Relaxed point defects in RuBiS (Pbca)

Each is one defect in a periodic cell, named by the atoms that it adds and removes. Nearby atoms may have rearranged, and its site needn't be the most stable one. Unless it was free, the lattice is the bulk crystal's, which may come from another functional.

Ru in place of one Bi atom (Bi31Ru33S32, charge -2, atomic moments summing to 0.9 μB), loosely relaxed in r2SCAN:
96
Lattice="0 0 -12.5799 11.8571 0 -6.2899 0 -12.5231 -6.2899" pbc="T T T"
Ru 10.692 -9.282 -22.746
Bi 9.732 -11.728 -22.042
S 6.737 -11.652 -20.56
S 11.11 -8.539 -20.502
Ru 7.102 -9.499 -19.611
Ru 10.669 -6.359 -19.619
Bi 9.746 -10.178 -18.895
Bi 8.059 -7.044 -18.895
Bi 9.732 -3.911 -18.897
Bi 3.809 -11.726 -18.849
Ru 1.184 -12.405 -18.145
Ru 4.76 -9.264 -18.125
S 6.741 -10.239 -17.406
S 11.067 -7.106 -17.421
S 6.732 -3.979 -17.415
S 11.063 -0.847 -17.416
S 0.82 -10.237 -17.173
S 5.122 -7.112 -17.181
Ru 7.113 -12.395 -16.468
Ru 10.689 -9.243 -16.497
Ru 7.109 -6.141 -16.466
Ru 10.687 -3.015 -16.469
Bi 9.756 -11.708 -15.764
Bi 8.066 -2.336 -15.758
Bi 3.806 -10.153 -15.676
Bi 8.067 -8.598 -15.749
Bi 9.745 -5.473 -15.748
Bi 3.803 -3.912 -15.707
Bi 2.13 -7.082 -15.643
Ru 4.763 -6.364 -14.988
Ru 4.763 -0.108 -14.992
Ru 1.174 -9.527 -14.95
S 6.734 -11.644 -14.27
S 11.071 -8.535 -14.282
S 6.742 -5.393 -14.27
S 11.068 -2.279 -14.273
S 0.795 -11.67 -14.065
S 5.099 -8.516 -14.02
S 0.802 -5.402 -14.049
S 5.126 -2.267 -14.048
Ru 7.109 -9.492 -13.316
Ru 10.698 -6.375 -13.32
Ru 7.107 -3.241 -13.328
Ru 10.684 -0.116 -13.33
Bi 3.768 -11.66 -12.581
Bi 9.739 -10.17 -12.602
Bi 8.062 -7.043 -12.605
Bi 3.788 -5.517 -12.56
Bi 9.739 -3.918 -12.611
Bi 2.134 -2.348 -12.567
Bi 8.062 -0.782 -12.611
Ru 2.079 -8.776 -12.451
Ru 1.19 -12.368 -11.871
Ru 1.188 -6.205 -11.888
Ru 4.725 -9.248 -11.811
Ru 4.762 -3.015 -11.847
S 6.714 -10.226 -11.11
S 0.915 -10.049 -11.063
S 11.07 -7.123 -11.114
S 6.735 -3.988 -11.124
S 11.076 -0.829 -11.124
S 5.124 -7.116 -10.885
S 0.797 -4.017 -10.926
S 5.131 -0.855 -10.899
Ru 7.1 -12.399 -10.177
Ru 7.113 -6.139 -10.176
Ru 10.69 -3.012 -10.179
Bi 8.076 -8.597 -9.454
Bi 2.17 -7.1 -9.503
Bi 9.738 -5.47 -9.465
Bi 8.067 -2.334 -9.471
Bi 3.792 -10.18 -9.415
Bi 3.802 -3.92 -9.419
Bi 2.133 -0.784 -9.431
Ru 1.196 -9.503 -8.724
Ru 4.773 -6.365 -8.697
Ru 1.187 -3.252 -8.719
Ru 4.76 -0.1 -8.705
S 6.748 -5.388 -7.977
S 11.064 -2.267 -7.981
S 0.804 -11.656 -7.776
S 5.124 -8.527 -7.752
S 0.828 -5.43 -7.774
S 5.124 -2.255 -7.761
Ru 7.106 -3.228 -7.037
Ru 10.688 -0.111 -7.042
Bi 2.12 -8.604 -6.281
Bi 3.804 -5.471 -6.273
Bi 2.121 -2.325 -6.281
Bi 8.058 -0.767 -6.32
Ru 4.755 -3.002 -5.561
Ru 1.186 -6.149 -5.549
S 0.809 -3.986 -4.621
S 5.109 -0.836 -4.62
Bi 2.129 -0.768 -3.148
Ru 1.184 -3.233 -2.424

Ru in place of one S atom (Bi32Ru33S31, charge +2), loosely relaxed in r2SCAN:
96
Lattice="0 0 -12.5799 11.8571 0 -6.2899 0 -12.5231 -6.2899" pbc="T T T"
Ru 10.695 -9.265 -22.751
Bi 9.779 -11.744 -22.037
S 6.752 -11.66 -20.557
S 11.035 -8.484 -20.563
Ru 7.106 -9.521 -19.611
Ru 10.682 -6.373 -19.605
Bi 9.762 -10.17 -18.896
Bi 8.051 -7.048 -18.888
Bi 9.73 -3.914 -18.886
Bi 3.813 -11.733 -18.848
Ru 1.172 -12.404 -18.168
Ru 4.763 -9.27 -18.128
S 6.742 -10.252 -17.407
S 11.049 -7.111 -17.399
S 6.741 -3.99 -17.413
S 11.064 -0.866 -17.43
S 0.789 -10.241 -17.226
S 5.127 -7.12 -17.182
Ru 7.101 -12.399 -16.461
Ru 10.677 -9.272 -16.453
Ru 7.098 -6.129 -16.464
Ru 10.701 -3.014 -16.455
Bi 8.053 -8.594 -15.752
Bi 9.719 -11.725 -15.749
Bi 3.806 -10.166 -15.717
Bi 2.149 -7.018 -15.71
Bi 9.729 -5.471 -15.738
Bi 3.814 -3.913 -15.694
Bi 8.067 -2.349 -15.747
Ru 1.118 -9.552 -15.001
Ru 4.766 -6.381 -14.984
Ru 4.772 -0.12 -14.977
S 6.735 -11.647 -14.274
S 11.051 -8.524 -14.256
S 6.739 -5.384 -14.266
S 11.074 -2.268 -14.263
Ru 1.159 -11.685 -14.11
S 5.116 -8.524 -14.036
S 0.799 -5.4 -14.038
S 5.134 -2.269 -14.027
Ru 10.858 -0.07 -13.352
Ru 7.084 -9.505 -13.325
Ru 10.68 -6.375 -13.315
Ru 7.107 -3.237 -13.307
Bi 3.795 -11.718 -12.594
Bi 9.722 -10.173 -12.61
Bi 8.051 -7.042 -12.607
Bi 3.809 -5.481 -12.55
Bi 9.736 -3.912 -12.598
Bi 2.134 -2.36 -12.572
Bi 8.097 -0.783 -12.609
Bi 2.122 -8.617 -12.526
Ru 1.16 -12.4 -11.759
Ru 4.747 -9.272 -11.836
Ru 1.17 -6.153 -11.849
Ru 4.766 -3.019 -11.832
S 6.735 -10.251 -11.126
S 11.058 -7.108 -11.122
S 6.745 -3.996 -11.115
S 11.061 -0.859 -11.087
S 5.126 -7.133 -10.882
S 0.81 -4.014 -10.894
S 5.135 -0.864 -10.899
S 0.782 -10.259 -10.849
Ru 7.092 -12.405 -10.189
Ru 7.1 -6.147 -10.171
Ru 10.692 -3.012 -10.166
Bi 8.055 -8.611 -9.459
Bi 9.725 -5.468 -9.454
Bi 8.062 -2.343 -9.46
Bi 2.14 -0.889 -9.506
Bi 3.802 -10.183 -9.4
Bi 2.133 -7.053 -9.409
Bi 3.81 -3.946 -9.41
Ru 1.171 -9.506 -8.685
Ru 4.772 -6.391 -8.69
Ru 1.181 -3.311 -8.696
Ru 4.761 -0.12 -8.695
S 6.74 -5.397 -7.976
S 11.057 -2.27 -7.972
S 0.796 -11.662 -7.757
S 5.124 -2.27 -7.752
S 5.134 -8.537 -7.746
S 0.808 -5.419 -7.749
Ru 7.101 -3.248 -7.033
Ru 10.677 -0.116 -7.035
Bi 2.144 -8.591 -6.274
Bi 3.81 -5.472 -6.26
Bi 2.118 -2.359 -6.256
Bi 8.045 -0.784 -6.321
Ru 1.177 -6.144 -5.555
Ru 4.768 -2.999 -5.541
S 0.806 -3.997 -4.604
S 5.135 -0.898 -4.573
Bi 2.15 -0.804 -3.087
Ru 1.169 -3.263 -2.401

Ru in place of one S atom (Bi32Ru33S31, charge -2), loosely relaxed in r2SCAN:
96
Lattice="0 0 -12.5799 11.8571 0 -6.2899 0 -12.5231 -6.2899" pbc="T T T"
Ru 10.677 -9.272 -22.755
Bi 9.825 -11.754 -21.988
S 6.766 -11.667 -20.55
S 11.031 -8.498 -20.565
Ru 7.117 -9.514 -19.614
Ru 10.683 -6.374 -19.606
Bi 3.819 -11.745 -18.851
Bi 9.78 -10.208 -18.887
Bi 8.062 -7.056 -18.898
Bi 9.735 -3.918 -18.882
Ru 1.184 -12.404 -18.163
Ru 4.767 -9.28 -18.139
S 6.748 -10.262 -17.411
S 11.058 -7.114 -17.4
S 6.746 -3.986 -17.4
S 11.082 -0.863 -17.416
S 0.791 -10.233 -17.218
S 5.132 -7.122 -17.199
Ru 7.121 -12.412 -16.463
Ru 10.685 -9.272 -16.452
Ru 7.114 -6.147 -16.466
Ru 10.691 -3.022 -16.451
Bi 8.062 -8.612 -15.752
Bi 9.724 -11.736 -15.741
Bi 3.803 -10.19 -15.716
Bi 2.169 -6.994 -15.741
Bi 9.733 -5.473 -15.739
Bi 3.816 -3.906 -15.699
Bi 8.077 -2.335 -15.738
Ru 1.169 -9.445 -15.031
Ru 4.778 -6.367 -14.999
Ru 4.786 -0.126 -14.976
S 6.742 -11.672 -14.253
S 6.749 -5.402 -14.266
S 11.055 -8.54 -14.247
S 11.078 -2.268 -14.244
Ru 1.071 -11.549 -14.074
S 5.119 -8.53 -14.056
S 0.806 -5.401 -14.043
S 5.14 -2.265 -14.034
Ru 7.094 -9.512 -13.322
Ru 10.675 -6.38 -13.315
Ru 7.104 -3.253 -13.313
Ru 10.686 -0.184 -13.272
Bi 3.632 -11.711 -12.676
Bi 9.72 -10.195 -12.595
Bi 2.133 -8.601 -12.553
Bi 8.059 -7.056 -12.604
Bi 3.809 -5.478 -12.565
Bi 9.739 -3.918 -12.599
Bi 2.137 -2.336 -12.554
Bi 8.068 -0.805 -12.594
Ru 4.739 -9.272 -11.863
Ru 1.173 -6.144 -11.842
Ru 4.76 -3.025 -11.842
Ru 1.122 -12.42 -11.744
S 6.714 -10.268 -11.128
S 11.079 -7.101 -11.115
S 6.74 -3.997 -11.114
S 11.035 -0.868 -11.067
S 0.8 -10.249 -10.871
S 5.125 -7.135 -10.9
S 0.812 -3.997 -10.895
S 5.135 -0.876 -10.89
Ru 7.119 -12.41 -10.168
Ru 7.102 -6.155 -10.176
Ru 10.678 -3.036 -10.146
Bi 8.052 -8.627 -9.467
Bi 9.729 -5.483 -9.459
Bi 8.066 -2.353 -9.452
Bi 3.8 -10.204 -9.433
Bi 2.133 -7.056 -9.415
Bi 3.799 -3.922 -9.411
Bi 2.125 -0.771 -9.394
Ru 1.178 -9.502 -8.686
Ru 4.761 -6.387 -8.707
Ru 1.18 -3.291 -8.701
Ru 4.807 -0.152 -8.71
S 6.739 -5.405 -7.975
S 11.067 -2.279 -7.962
S 0.814 -11.668 -7.76
S 5.13 -8.549 -7.763
S 0.803 -5.408 -7.764
S 5.132 -2.27 -7.749
Ru 7.11 -3.248 -7.027
Ru 10.685 -0.123 -7.033
Bi 2.145 -8.589 -6.275
Bi 3.81 -5.452 -6.275
Bi 2.122 -2.32 -6.265
Bi 8.061 -0.793 -6.303
Ru 1.186 -6.115 -5.579
Ru 4.776 -3.012 -5.54
S 0.804 -3.979 -4.607
S 5.133 -0.857 -4.605
Bi 2.162 -0.804 -3.105
Ru 1.186 -3.253 -2.392

Ru in place of one S atom (Bi32Ru33S31, charge +1, atomic moments summing to 1 μB), loosely relaxed in r2SCAN:
96
Lattice="0 0 -12.5799 11.8571 0 -6.2899 0 -12.5231 -6.2899" pbc="T T T"
Ru 10.693 -9.269 -22.753
Bi 9.781 -11.751 -22.035
S 6.758 -11.662 -20.553
S 11.028 -8.481 -20.562
Ru 7.112 -9.518 -19.612
Ru 10.679 -6.371 -19.604
Bi 9.78 -10.184 -18.894
Bi 8.053 -7.05 -18.89
Bi 9.727 -3.91 -18.89
Bi 3.812 -11.736 -18.848
Ru 1.173 -12.414 -18.172
Ru 4.763 -9.271 -18.132
S 6.743 -10.251 -17.409
S 11.051 -7.115 -17.4
S 6.744 -3.989 -17.41
S 11.065 -0.873 -17.43
S 0.788 -10.249 -17.226
S 5.126 -7.117 -17.185
Ru 7.097 -12.399 -16.458
Ru 10.678 -9.273 -16.45
Ru 7.1 -6.136 -16.464
Ru 10.695 -3.024 -16.459
Bi 9.716 -11.729 -15.745
Bi 3.804 -10.162 -15.717
Bi 8.054 -8.601 -15.749
Bi 2.15 -7.007 -15.712
Bi 9.728 -5.473 -15.741
Bi 3.815 -3.913 -15.698
Bi 8.071 -2.349 -15.746
Ru 1.116 -9.529 -15.012
Ru 4.768 -6.38 -14.984
Ru 4.778 -0.123 -14.974
S 6.729 -11.655 -14.267
S 11.05 -8.532 -14.251
S 6.74 -5.39 -14.265
S 11.086 -2.27 -14.268
Ru 1.183 -11.646 -14.087
S 5.117 -8.528 -14.034
S 0.795 -5.399 -14.039
S 5.136 -2.27 -14.03
Ru 10.821 -0.096 -13.355
Ru 7.088 -9.507 -13.319
Ru 10.677 -6.378 -13.316
Ru 7.11 -3.241 -13.312
Bi 3.782 -11.715 -12.567
Bi 9.722 -10.182 -12.609
Bi 8.051 -7.046 -12.605
Bi 3.808 -5.478 -12.554
Bi 9.737 -3.912 -12.605
Bi 2.134 -2.358 -12.578
Bi 8.091 -0.786 -12.599
Bi 2.126 -8.617 -12.526
Ru 1.158 -12.402 -11.76
Ru 4.757 -9.27 -11.829
Ru 1.169 -6.152 -11.848
Ru 4.762 -3.017 -11.834
S 6.739 -10.255 -11.12
S 11.056 -7.108 -11.122
S 6.742 -3.99 -11.115
S 11.054 -0.852 -11.092
S 0.793 -10.245 -10.853
S 5.127 -7.127 -10.886
S 0.809 -4.012 -10.903
S 5.128 -0.862 -10.894
Ru 7.104 -12.412 -10.177
Ru 7.104 -6.143 -10.171
Ru 10.68 -3.016 -10.169
Bi 8.056 -8.608 -9.462
Bi 9.727 -5.466 -9.455
Bi 8.058 -2.342 -9.458
Bi 2.135 -0.88 -9.491
Bi 3.802 -10.187 -9.396
Bi 2.134 -7.058 -9.408
Bi 3.809 -3.939 -9.41
Ru 1.171 -9.503 -8.678
Ru 4.771 -6.386 -8.694
Ru 1.18 -3.316 -8.706
Ru 4.751 -0.112 -8.699
S 6.743 -5.397 -7.973
S 11.057 -2.275 -7.978
S 0.801 -11.668 -7.762
S 0.805 -5.423 -7.754
S 5.119 -2.267 -7.753
S 5.137 -8.535 -7.749
Ru 7.097 -3.241 -7.031
Ru 10.678 -0.121 -7.035
Bi 2.142 -8.592 -6.27
Bi 3.809 -5.467 -6.265
Bi 2.117 -2.35 -6.262
Bi 8.049 -0.786 -6.318
Ru 1.177 -6.14 -5.558
Ru 4.769 -3.004 -5.542
S 0.799 -3.989 -4.609
S 5.14 -0.888 -4.58
Bi 2.154 -0.804 -3.092
Ru 1.175 -3.262 -2.405

Ru in place of one S atom (Bi32Ru33S31, charge -1, atomic moments summing to 1 μB), loosely relaxed in r2SCAN:
96
Lattice="0 0 -12.5799 11.8571 0 -6.2899 0 -12.5231 -6.2899" pbc="T T T"
Ru 10.678 -9.274 -22.757
Bi 9.818 -11.75 -21.996
S 11.034 -8.496 -20.567
S 6.768 -11.665 -20.549
Ru 7.116 -9.514 -19.61
Ru 10.68 -6.373 -19.608
Bi 3.816 -11.74 -18.85
Bi 9.788 -10.2 -18.894
Bi 8.059 -7.054 -18.893
Bi 9.73 -3.916 -18.888
Ru 1.18 -12.41 -18.179
Ru 4.765 -9.276 -18.132
S 6.747 -10.257 -17.408
S 11.056 -7.114 -17.402
S 6.744 -3.984 -17.401
S 11.073 -0.864 -17.424
S 0.788 -10.241 -17.219
S 5.129 -7.118 -17.191
Ru 7.102 -12.406 -16.452
Ru 10.68 -9.271 -16.454
Ru 7.108 -6.141 -16.464
Ru 10.693 -3.023 -16.458
Bi 9.719 -11.733 -15.743
Bi 3.801 -10.174 -15.71
Bi 8.057 -8.606 -15.748
Bi 2.155 -6.998 -15.732
Bi 9.73 -5.473 -15.74
Bi 3.814 -3.909 -15.697
Bi 8.079 -2.337 -15.738
Ru 1.156 -9.468 -15.026
Ru 4.772 -6.373 -14.991
Ru 4.786 -0.123 -14.974
S 6.726 -11.663 -14.254
S 6.744 -5.397 -14.263
S 11.087 -2.266 -14.255
S 11.051 -8.537 -14.25
Ru 1.176 -11.61 -14.11
S 5.118 -8.529 -14.042
S 0.8 -5.399 -14.045
S 5.14 -2.265 -14.033
Ru 7.091 -9.509 -13.318
Ru 10.674 -6.379 -13.315
Ru 7.108 -3.245 -13.311
Ru 10.743 -0.148 -13.294
Bi 3.701 -11.715 -12.581
Bi 9.72 -10.19 -12.599
Bi 8.055 -7.051 -12.603
Bi 3.808 -5.475 -12.559
Bi 9.738 -3.914 -12.604
Bi 2.135 -2.347 -12.573
Bi 8.083 -0.793 -12.592
Bi 2.129 -8.607 -12.547
Ru 1.138 -12.42 -11.757
Ru 4.748 -9.271 -11.845
Ru 1.171 -6.147 -11.847
Ru 4.76 -3.019 -11.839
S 6.727 -10.264 -11.121
S 11.068 -7.105 -11.116
S 6.739 -3.993 -11.114
S 11.045 -0.861 -11.075
S 0.797 -10.246 -10.872
S 5.126 -7.13 -10.893
S 0.81 -4.005 -10.905
S 5.125 -0.866 -10.885
Ru 7.121 -12.412 -10.166
Ru 7.101 -6.149 -10.172
Ru 10.676 -3.031 -10.155
Bi 8.055 -8.619 -9.464
Bi 9.728 -5.478 -9.459
Bi 8.059 -2.348 -9.453
Bi 2.125 -0.848 -9.473
Bi 3.802 -10.194 -9.412
Bi 2.134 -7.057 -9.416
Bi 3.804 -3.933 -9.413
Ru 1.173 -9.501 -8.687
Ru 4.766 -6.386 -8.699
Ru 1.179 -3.309 -8.709
Ru 4.762 -0.127 -8.697
S 6.741 -5.4 -7.973
S 11.06 -2.276 -7.97
S 0.806 -11.666 -7.767
S 5.134 -8.542 -7.753
S 0.801 -5.419 -7.763
S 5.119 -2.267 -7.748
Ru 7.1 -3.242 -7.027
Ru 10.68 -0.12 -7.036
Bi 2.14 -8.593 -6.273
Bi 3.806 -5.461 -6.27
Bi 2.112 -2.335 -6.267
Bi 8.055 -0.787 -6.308
Ru 1.179 -6.126 -5.573
Ru 4.77 -3.01 -5.54
S 0.799 -3.985 -4.609
S 5.143 -0.867 -4.595
Bi 2.159 -0.802 -3.103
Ru 1.179 -3.253 -2.401

S in place of one Bi atom (Bi31Ru32S33, charge -1), loosely relaxed in r2SCAN:
96
Lattice="0 0 -12.5799 11.8571 0 -6.2899 0 -12.5231 -6.2899" pbc="T T T"
Ru 10.69 -9.287 -22.705
Bi 9.719 -11.745 -22.023
S 6.723 -11.664 -20.554
S 11.05 -8.532 -20.523
Ru 7.105 -9.517 -19.606
Ru 10.686 -6.394 -19.605
Bi 9.742 -10.184 -18.872
Bi 8.059 -7.057 -18.894
Bi 9.728 -3.928 -18.895
Bi 3.795 -11.734 -18.839
Ru 1.171 -12.416 -18.1
Ru 4.762 -9.277 -18.127
S 6.736 -10.257 -17.404
S 11.079 -7.159 -17.413
S 6.736 -3.987 -17.412
S 11.05 -0.872 -17.391
S 5.139 -7.122 -17.196
S 0.821 -10.243 -17.113
Ru 7.096 -12.41 -16.458
Ru 7.118 -6.142 -16.468
Ru 10.68 -3.047 -16.46
Ru 10.685 -9.293 -16.439
Bi 8.069 -8.608 -15.752
Bi 8.059 -2.345 -15.753
Bi 9.718 -11.745 -15.726
Bi 3.803 -10.16 -15.687
Bi 2.17 -7.068 -15.679
Bi 9.752 -5.5 -15.748
Bi 3.801 -3.916 -15.711
Ru 4.779 -6.379 -15
Ru 4.744 -0.114 -14.988
Ru 1.194 -9.473 -14.886
S 6.716 -11.663 -14.255
S 6.749 -5.397 -14.268
S 11.069 -2.29 -14.261
S 11.056 -8.552 -14.239
S 5.152 -8.517 -14.07
S 0.814 -5.418 -14.06
S 0.796 -11.649 -14.005
S 5.118 -2.27 -14.041
Ru 7.089 -9.503 -13.316
Ru 10.688 -6.394 -13.309
Ru 7.101 -3.245 -13.321
Ru 10.674 -0.123 -13.312
S 2.206 -8.386 -12.764
Bi 3.739 -11.67 -12.576
Bi 9.725 -10.191 -12.577
Bi 8.059 -7.052 -12.602
Bi 3.79 -5.487 -12.587
Bi 9.734 -3.928 -12.605
Bi 8.047 -0.791 -12.601
Bi 2.124 -2.358 -12.55
Ru 4.707 -9.237 -11.865
Ru 1.196 -6.219 -11.887
Ru 1.141 -12.397 -11.808
Ru 4.757 -3.018 -11.841
S 6.666 -10.23 -11.13
S 11.074 -7.12 -11.095
S 6.731 -3.991 -11.119
S 11.035 -0.865 -11.107
S 5.112 -7.103 -10.903
S 0.8 -4.053 -10.912
S 5.114 -0.864 -10.888
S 0.801 -10.291 -10.849
Ru 7.076 -12.401 -10.175
Ru 7.098 -6.146 -10.178
Ru 10.678 -3.025 -10.166
Bi 8.045 -8.609 -9.461
Bi 2.145 -7.122 -9.476
Bi 9.731 -5.482 -9.452
Bi 8.058 -2.347 -9.458
Bi 3.777 -10.184 -9.43
Bi 3.795 -3.939 -9.417
Bi 2.121 -0.794 -9.388
Ru 1.162 -9.538 -8.679
Ru 4.76 -6.389 -8.698
Ru 1.183 -3.279 -8.709
Ru 4.743 -0.117 -8.693
S 6.734 -5.403 -7.976
S 11.059 -2.28 -7.968
S 5.123 -8.544 -7.76
S 0.822 -5.448 -7.768
S 5.113 -2.27 -7.757
S 0.796 -11.682 -7.721
Ru 7.097 -3.246 -7.032
Ru 10.677 -0.13 -7.009
Bi 2.136 -8.598 -6.253
Bi 3.8 -5.473 -6.27
Bi 2.127 -2.333 -6.272
Bi 8.04 -0.786 -6.307
Ru 4.756 -3.014 -5.556
Ru 1.177 -6.143 -5.547
S 0.802 -3.99 -4.614
S 5.088 -0.84 -4.624
Bi 2.117 -0.789 -3.114
Ru 1.179 -3.244 -2.414

S in place of one Ru atom (Bi32Ru31S33, charge +2), relaxed in r2SCAN:
96
Lattice="0 0 -12.5799 11.8571 0 -6.2899 0 -12.5231 -6.2899" pbc="T T T"
Ru 10.653 -9.216 -22.737
Bi 9.734 -11.736 -22.076
S 6.752 -11.656 -20.577
S 11.025 -8.49 -20.54
Ru 7.081 -9.504 -19.604
Ru 10.675 -6.359 -19.599
Bi 4.097 -11.732 -18.881
Bi 9.719 -10.167 -18.912
Bi 8.045 -7.045 -18.89
Bi 9.711 -3.914 -18.898
Ru 4.747 -9.268 -18.105
S 10.885 -0.897 -17.478
S 6.747 -10.237 -17.392
S 11.045 -7.099 -17.41
S 6.725 -3.995 -17.409
S 5.111 -7.122 -17.18
S 0.749 -10.134 -17.128
Ru 7.114 -12.407 -16.464
Ru 10.672 -9.255 -16.477
Ru 7.086 -6.145 -16.463
Ru 10.641 -3.018 -16.469
Bi 9.709 -11.708 -15.789
Bi 8.036 -2.344 -15.756
Bi 3.771 -10.154 -15.69
Bi 8.055 -8.588 -15.736
Bi 2.119 -7.023 -15.701
Bi 9.707 -5.471 -15.741
Bi 3.799 -3.929 -15.712
Ru 1.145 -9.442 -14.967
Ru 4.758 -6.389 -14.987
Ru 4.748 -0.133 -14.998
S 6.741 -11.643 -14.274
S 11.038 -8.514 -14.272
S 6.74 -5.404 -14.266
S 11.03 -2.271 -14.272
S 0.758 -11.606 -14.054
S 5.139 -2.29 -14.051
S 5.121 -8.53 -14.038
S 0.785 -5.4 -14.045
Ru 7.092 -9.503 -13.32
Ru 10.678 -6.36 -13.315
Ru 7.108 -3.257 -13.323
Ru 10.683 -0.112 -13.347
Bi 3.807 -11.723 -12.551
Bi 9.723 -10.157 -12.601
Bi 2.131 -8.583 -12.553
Bi 8.051 -7.049 -12.593
Bi 9.732 -3.911 -12.595
Bi 2.25 -2.624 -12.59
Bi 8.068 -0.793 -12.613
Bi 3.851 -5.537 -12.542
Ru 1.173 -12.391 -11.887
Ru 4.757 -9.271 -11.833
Ru 1.173 -6.117 -11.838
Ru 4.8 -3.045 -11.822
S 1.869 -0.21 -11.749
S 6.733 -10.254 -11.121
S 11.038 -7.083 -11.111
S 6.772 -4.003 -11.114
S 11.055 -0.841 -11.138
S 0.783 -10.225 -10.94
S 5.135 -7.153 -10.865
S 0.759 -3.999 -10.874
S 5.176 -0.911 -10.87
Ru 7.073 -12.399 -10.177
Ru 7.092 -6.147 -10.159
Ru 10.683 -3.003 -10.156
Bi 8.033 -8.602 -9.451
Bi 3.771 -10.176 -9.417
Bi 2.122 -7.036 -9.407
Bi 9.716 -5.46 -9.447
Bi 3.816 -3.93 -9.398
Bi 8.067 -2.338 -9.448
Bi 2.207 -0.836 -9.202
Ru 1.131 -9.506 -8.743
Ru 4.752 -6.384 -8.686
Ru 1.16 -3.239 -8.706
Ru 4.76 -0.105 -8.704
S 6.731 -5.397 -7.965
S 11.038 -2.247 -7.973
S 0.636 -11.626 -7.933
S 0.793 -5.391 -7.752
S 5.099 -8.534 -7.74
S 5.127 -2.269 -7.748
Ru 10.633 -0.092 -7.061
Ru 7.093 -3.243 -7.026
Bi 2.088 -8.625 -6.255
Bi 3.792 -5.48 -6.265
Bi 8.025 -0.772 -6.315
Bi 2.117 -2.36 -6.225
Ru 4.749 -3.016 -5.551
Ru 1.164 -6.122 -5.546
S 0.78 -3.992 -4.591
S 5.11 -0.867 -4.617
Bi 2.086 -0.756 -3.115
Ru 1.167 -3.221 -2.408

S in place of one Ru atom (Bi32Ru31S33, charge -2), loosely relaxed in r2SCAN:
96
Lattice="0 0 -12.5799 11.8571 0 -6.2899 0 -12.5231 -6.2899" pbc="T T T"
Ru 10.67 -9.232 -22.718
Bi 9.739 -11.743 -22.036
S 6.738 -11.665 -20.548
S 11.04 -8.496 -20.508
Ru 7.102 -9.507 -19.602
Ru 10.671 -6.359 -19.58
S 1.027 -12.285 -18.91
Bi 3.866 -11.761 -18.864
Bi 9.719 -10.178 -18.901
Bi 8.046 -7.049 -18.876
Bi 9.713 -3.913 -18.863
Ru 4.759 -9.3 -18.133
S 6.725 -10.259 -17.397
S 11.05 -7.113 -17.388
S 6.719 -3.991 -17.396
S 10.955 -0.921 -17.315
S 5.112 -7.123 -17.171
S 0.81 -10.143 -17.043
Ru 7.109 -12.412 -16.454
Ru 10.658 -9.266 -16.477
Ru 7.088 -6.149 -16.45
Ru 10.611 -3.065 -16.414
Bi 9.674 -11.72 -15.776
Bi 3.771 -10.194 -15.691
Bi 8.044 -8.607 -15.744
Bi 2.123 -7.016 -15.677
Bi 9.71 -5.49 -15.713
Bi 3.811 -3.917 -15.684
Bi 8.036 -2.35 -15.734
Ru 4.756 -6.374 -14.973
Ru 4.774 -0.112 -14.995
Ru 1.163 -9.405 -14.904
S 6.725 -11.654 -14.261
S 11.054 -8.523 -14.265
S 6.744 -5.401 -14.25
S 11.05 -2.274 -14.246
S 0.797 -11.652 -14.046
S 5.127 -8.536 -14.039
S 0.799 -5.384 -14.007
S 5.129 -2.281 -14.025
Ru 7.111 -9.507 -13.311
Ru 10.678 -6.39 -13.285
Ru 7.136 -3.256 -13.315
Ru 10.677 -0.112 -13.306
Bi 3.801 -11.727 -12.579
Bi 9.75 -10.174 -12.578
Bi 8.059 -7.057 -12.585
Bi 9.744 -3.921 -12.582
Bi 8.059 -0.797 -12.592
Bi 2.16 -8.576 -12.534
Bi 3.809 -5.472 -12.539
Bi 2.179 -2.38 -12.478
Ru 1.174 -12.395 -11.861
Ru 4.768 -9.276 -11.832
Ru 1.177 -6.153 -11.814
Ru 4.821 -3.06 -11.823
S 6.743 -10.256 -11.109
S 11.056 -7.1 -11.088
S 6.769 -4.007 -11.094
S 11.066 -0.849 -11.104
S 0.789 -10.214 -10.95
S 5.136 -7.13 -10.873
S 0.766 -4.017 -10.866
S 5.142 -0.905 -10.873
Ru 7.098 -12.405 -10.175
Ru 10.693 -3.015 -10.151
Ru 7.112 -6.149 -10.149
Bi 2.053 -0.763 -9.569
Bi 3.801 -10.171 -9.409
Bi 8.05 -8.606 -9.442
Bi 2.139 -7.016 -9.393
Bi 9.735 -5.461 -9.434
Bi 3.799 -3.899 -9.409
Bi 8.068 -2.348 -9.436
Ru 1.172 -9.467 -8.758
Ru 4.761 -6.373 -8.678
Ru 1.163 -3.225 -8.699
Ru 4.767 -0.142 -8.679
S 0.686 -11.621 -8.202
S 6.733 -5.393 -7.956
S 11.055 -2.279 -7.951
S 5.117 -8.532 -7.736
S 0.789 -5.399 -7.738
S 5.118 -2.264 -7.748
Ru 10.623 -0.1 -7.064
Ru 7.099 -3.243 -7.014
Bi 3.794 -5.473 -6.256
Bi 2.134 -2.317 -6.321
Bi 8.057 -0.776 -6.298
Bi 2.111 -8.636 -6.24
Ru 4.743 -3.012 -5.552
Ru 1.179 -6.139 -5.538
S 0.811 -3.971 -4.602
S 5.122 -0.855 -4.62
Bi 2.188 -0.849 -3.208
Ru 1.198 -3.232 -2.383
